Relaxed crystal structures

Tb2CTe (P63/mmc), relaxed in HSE06:
{"group": "P6_3/mmc", "cell": {"a": 3.854, "c": 14.02}, "sites": [["Tb", "4f", "1/3", "2/3", 0.5939], ["C", "2a", 0, 0, 0], ["Te", "2c", "1/3", "2/3", 0.25]]}

Tb2C2Te (C2/c), relaxed in HSE06:
{"group": "C2/c", "cell": {"a": 14.174, "b": 4.133, "c": 7.044, "beta": 101.8}, "sites": [["Tb", "8f", 0.1523, 0.1804, 0.1394], ["C", "8f", 0.2302, 0.3728, 0.5357], ["Te", "4e", 0, 0.7035, 0.25]]}

La2C2Te (C2/c), relaxed in HSE06:
{"group": "C2/c", "cell": {"a": 15.006, "b": 4.356, "c": 7.411, "beta": 101.59}, "sites": [["La", "8f", 0.1488, 0.1949, 0.141], ["C", "8f", 0.2314, 0.368, 0.5316], ["Te", "4e", 0, 0.7046, 0.25]]}
